Relaxed structures from a DFT study of the gas-phase reaction SiCl3(CH2CH2CH3) + cyclo[NHSiH2NHSiH2] → SiCl2(CH2CH2CH3)(NHSiH2NHSiH2Cl); second reactant: a molecular model of a silazane ring of two Si, surface modeled: silicon nitride

They can include metastable forms and fragments. Learned potentials proposed many of the starting structures.

A free molecule (3 C, 3 Cl, 13 H, 2 N and 3 Si atoms, singlet), relaxed in ωB97X-D3(BJ):
24
pbc="F F F"
C 0.255 -2.776 -1.392
H 0.772 -2.081 -2.072
H -0.602 -3.204 -1.938
H 0.949 -3.599 -1.155
C -0.207 -2.056 -0.126
H 0.67 -1.664 0.416
H -0.689 -2.774 0.559
C -1.176 -0.903 -0.424
H -0.703 -0.163 -1.091
H -2.07 -1.268 -0.958
Si -1.755 -0.011 1.08
Cl -2.961 1.55 0.467
Cl -2.926 -1.219 2.252
N -0.493 0.562 2.075
H -0.672 0.538 3.069
Si 0.919 1.414 1.569
H 2.051 0.535 1.178
H 1.339 2.246 2.727
N 0.544 2.315 0.146
H -0.356 2.777 0.12
Si 1.568 2.516 -1.207
H 1.293 3.812 -1.862
H 2.975 2.382 -0.781
Cl 1.274 1.071 -2.653
